Relaxed structures: Pm-3m NiAl(110) on Fm-3m Li2Te(111)

8 cells of NiAl(110) on 5 of Li2Te(111), with [1-10] along [1-21]; the film is strained by +0.3% and −1.7% in the plane and +0.2% along its normal. The learned potential PET-MAD placed the film on the substrate, for up to three pairs of terminations. DFT then relaxed up to 6 Å on each side of the interface, with the rest of the substrate held and the rest of the film rigid, and the same atoms of each slab alone.

The interface (48 Al, 50 Li, 48 Ni and 25 Te atoms), relaxed in r2SCAN+rVV10:
171
Lattice="0 7.9413 0 -11.4622 -3.9706 0 0 0 43.2" pbc="T T F"
Li -9.163 -2.644 7.04
Li -11.455 1.327 7.04
Li -6.871 1.327 7.04
Li -2.286 1.327 7.04
Li -4.578 5.297 7.04
Te -11.457 -1.322 7.707
Te -6.872 -1.322 7.707
Te -9.165 2.649 7.707
Te -4.58 2.649 7.707
Te -2.288 6.619 7.707
Li -11.455 -3.966 8.673
Li -9.162 0.005 8.673
Li -4.577 0.005 8.673
Li -6.87 3.975 8.673
Li -2.285 3.975 8.673
Li -6.878 -1.324 10.518
Li -9.171 2.646 10.518
Li -4.586 2.646 10.518
Li -0.001 2.646 10.518
Li -2.293 6.617 10.518
Te -9.17 0 11.456
Te -4.585 0 11.456
Te 0 0 11.456
Te -6.877 3.971 11.456
Te -2.292 3.971 11.456
Li -9.17 -2.647 12.392
Li -6.877 1.324 12.392
Li -2.292 1.324 12.392
Li -4.585 5.294 12.392
Li 0 5.294 12.392
Li -9.17 0 14.264
Li -4.585 0 14.264
Li 0 0 14.264
Li -6.877 3.971 14.264
Li -2.292 3.971 14.264
Te -9.17 -2.647 15.2
Te -6.877 1.324 15.2
Te -2.292 1.324 15.2
Te -4.585 5.294 15.2
Te 0 5.294 15.2
Li -6.877 -1.323 16.136
Li -9.17 2.647 16.136
Li -4.585 2.647 16.136
Li 0 2.647 16.136
Li -2.292 6.618 16.136
Li -9.17 -2.647 18.008
Li -6.877 1.324 18.008
Li -2.292 1.324 18.008
Li -4.585 5.294 18.008
Li 0 5.294 18.008
Te -6.88 -1.335 18.941
Te -9.17 2.638 18.924
Te -4.587 2.636 18.939
Te 0 2.642 18.915
Te -2.294 6.609 18.922
Li -0.002 7.935 19.848
Li -9.18 -0.013 19.857
Li -4.582 -0.023 19.853
Li -6.885 3.948 19.856
Li -2.287 3.957 19.853
Li -9.194 2.632 21.734
Li -0.008 2.637 21.719
Li -2.285 6.602 21.73
Li -6.896 -1.344 21.757
Li -4.582 2.626 21.755
Te -0.01 -0.003 22.639
Te -9.194 -0.014 22.669
Te -4.585 -0.036 22.673
Te -6.895 3.936 22.68
Te -2.288 3.955 22.657
Li -9.211 -2.629 23.648
Li -6.897 1.321 23.645
Li -2.27 1.344 23.645
Li -4.573 5.293 23.642
Li -0.013 5.333 23.648
Al -4.338 -0.503 25.773
Al -1.477 3.433 25.845
Al -7.194 3.466 25.775
Al -10.058 -0.54 25.851
Al -10.07 3.39 25.928
Al -1.468 7.359 25.932
Al -7.201 -0.602 25.97
Al -4.337 3.368 25.97
Ni -8.581 1.434 26.115
Ni -0.04 1.431 26.1
Ni -5.698 5.404 26.146
Ni -2.958 5.404 26.121
Ni -8.677 -2.549 26.177
Ni -5.836 1.431 26.152
Ni -2.856 1.424 26.174
Ni -0.036 5.388 26.189
Al -10.092 -2.538 28.049
Ni -8.651 -0.559 28.04
Ni -5.743 -0.549 28.042
Ni -2.922 -0.542 28.045
Al -10.041 1.434 28.041
Al -4.343 1.437 28.034
Al -1.447 1.43 28.05
Ni -8.617 3.43 28.045
Ni -5.794 3.419 28.042
Ni -2.883 3.413 28.04
Ni -0.039 3.432 28.045
Al -7.189 5.407 28.034
Al -1.494 5.407 28.041
Ni -0.035 7.38 28.042
Al -7.213 1.428 28.059
Al -4.328 5.398 28.061
Ni -8.632 -2.535 30.037
Ni -8.636 1.429 30.046
Ni -5.764 1.432 30.04
Ni -2.906 1.436 30.041
Ni -0.035 1.428 30.045
Ni -5.772 5.403 30.044
Ni -2.898 5.399 30.044
Ni -0.038 5.408 30.038
Al -10.069 -0.553 30.066
Al -7.199 -0.554 30.058
Al -4.335 -0.554 30.069
Al -10.063 3.417 30.062
Al -7.202 3.416 30.069
Al -4.336 3.417 30.059
Al -1.468 3.417 30.066
Al -1.472 7.389 30.062
Al -10.067 -2.541 32.085
Ni -8.633 -0.556 32.093
Ni -5.768 -0.556 32.093
Ni -2.902 -0.556 32.093
Al -10.067 1.429 32.085
Al -7.201 1.429 32.085
Al -4.336 1.429 32.085
Al -1.47 1.429 32.085
Ni -8.633 3.414 32.093
Ni -5.768 3.414 32.093
Ni -2.902 3.414 32.093
Ni -0.037 3.414 32.093
Al -7.201 5.4 32.085
Al -4.336 5.4 32.085
Al -1.47 5.4 32.085
Ni -0.037 7.385 32.093
Ni -8.634 -2.542 34.063
Al -10.067 -0.556 34.117
Al -7.202 -0.556 34.117
Al -4.336 -0.556 34.117
Ni -8.634 1.429 34.063
Ni -5.769 1.429 34.063
Ni -2.903 1.429 34.063
Ni -0.038 1.429 34.063
Al -10.067 3.415 34.117
Al -7.202 3.415 34.117
Al -4.336 3.415 34.117
Al -1.47 3.415 34.117
Ni -5.769 5.399 34.063
Ni -2.903 5.399 34.063
Ni -0.038 5.4 34.063
Al -1.47 7.385 34.117
Ni -8.633 -0.554 36.038
Ni -5.768 -0.554 36.038
Ni -2.902 -0.554 36.038
Ni -8.633 3.417 36.038
Ni -5.768 3.417 36.038
Ni -2.902 3.417 36.038
Ni -0.037 3.417 36.038
Ni -0.037 7.387 36.038
Al -10.067 -2.538 36.192
Al -10.067 1.433 36.192
Al -7.201 1.433 36.192
Al -4.335 1.433 36.192
Al -1.47 1.433 36.192
Al -7.201 5.403 36.192
Al -4.335 5.403 36.192
Al -1.47 5.403 36.192

The strained slab of Pm-3m NiAl(110) alone (48 Al and 48 Ni atoms), relaxed in r2SCAN+rVV10:
96
Lattice="0 7.9413 0 -11.4622 -3.9706 0 0 0 24" pbc="T T F"
Al -10.067 -0.571 6.833
Al -7.202 -0.571 6.833
Al -4.336 -0.571 6.833
Al -10.067 3.4 6.833
Al -7.202 3.4 6.833
Al -4.336 3.4 6.833
Al -1.471 3.4 6.833
Al -1.471 7.37 6.833
Ni -8.634 -2.556 7.045
Ni -8.634 1.414 7.045
Ni -5.769 1.414 7.045
Ni -2.903 1.414 7.045
Ni -0.038 1.414 7.045
Ni -5.769 5.385 7.045
Ni -2.903 5.385 7.045
Ni -0.038 5.385 7.045
Al -10.067 -2.557 8.949
Al -10.067 1.414 8.949
Al -7.202 1.414 8.949
Al -4.336 1.414 8.949
Al -1.471 1.414 8.949
Al -7.202 5.385 8.949
Al -4.336 5.385 8.949
Al -1.47 5.385 8.949
Ni -8.634 -0.571 8.974
Ni -5.769 -0.571 8.974
Ni -2.903 -0.571 8.974
Ni -8.634 3.399 8.974
Ni -5.769 3.399 8.974
Ni -2.903 3.399 8.974
Ni -0.038 3.399 8.974
Ni -0.038 7.37 8.974
Ni -8.634 -2.557 10.959
Al -10.067 -0.571 10.984
Al -7.202 -0.571 10.984
Al -4.336 -0.571 10.984
Ni -8.634 1.414 10.959
Ni -5.769 1.414 10.959
Ni -2.903 1.414 10.959
Ni -0.038 1.414 10.959
Al -10.067 3.399 10.984
Al -7.202 3.399 10.984
Al -4.336 3.399 10.984
Al -1.47 3.399 10.984
Ni -5.769 5.385 10.959
Ni -2.903 5.385 10.959
Ni -0.038 5.385 10.959
Al -1.47 7.37 10.984
Al -10.068 -2.557 13.003
Ni -8.634 -0.571 13.011
Ni -5.769 -0.571 13.011
Ni -2.903 -0.571 13.011
Al -10.068 1.414 13.003
Al -7.202 1.414 13.003
Al -4.336 1.414 13.003
Al -1.471 1.414 13.003
Ni -8.634 3.399 13.011
Ni -5.769 3.399 13.011
Ni -2.903 3.399 13.011
Ni -0.037 3.399 13.011
Al -7.202 5.385 13.003
Al -4.336 5.385 13.003
Al -1.471 5.385 13.003
Ni -0.037 7.37 13.011
Ni -8.635 -2.557 14.981
Al -10.068 -0.571 15.035
Al -7.202 -0.571 15.035
Al -4.337 -0.571 15.035
Ni -8.635 1.414 14.981
Ni -5.77 1.414 14.981
Ni -2.904 1.414 14.981
Ni -0.038 1.414 14.981
Al -10.068 3.399 15.035
Al -7.202 3.399 15.035
Al -4.337 3.399 15.035
Al -1.471 3.399 15.035
Ni -5.77 5.384 14.981
Ni -2.904 5.384 14.981
Ni -0.038 5.384 14.981
Al -1.471 7.37 15.035
Ni -8.634 -0.569 16.956
Ni -5.769 -0.569 16.956
Ni -2.903 -0.569 16.956
Ni -8.634 3.401 16.956
Ni -5.769 3.401 16.956
Ni -2.903 3.401 16.956
Ni -0.038 3.401 16.956
Ni -0.038 7.372 16.956
Al -10.067 -2.553 17.11
Al -10.067 1.417 17.11
Al -7.202 1.417 17.11
Al -4.336 1.417 17.11
Al -1.471 1.417 17.11
Al -7.202 5.388 17.11
Al -4.336 5.388 17.11
Al -1.471 5.388 17.11
